Relaxed crystal structures

Hf3C2N (P-3m1), relaxed in PBEsol:
{"group": "P-3m1", "cell": {"a": 3.237, "c": 7.926}, "sites": [["Hf", "1a", 0, 0, 0], ["Hf", "2d", "1/3", "2/3", 0.3295], ["C", "2d", "1/3", "2/3", 0.8287], ["N", "1b", 0, 0, 0.5]]}
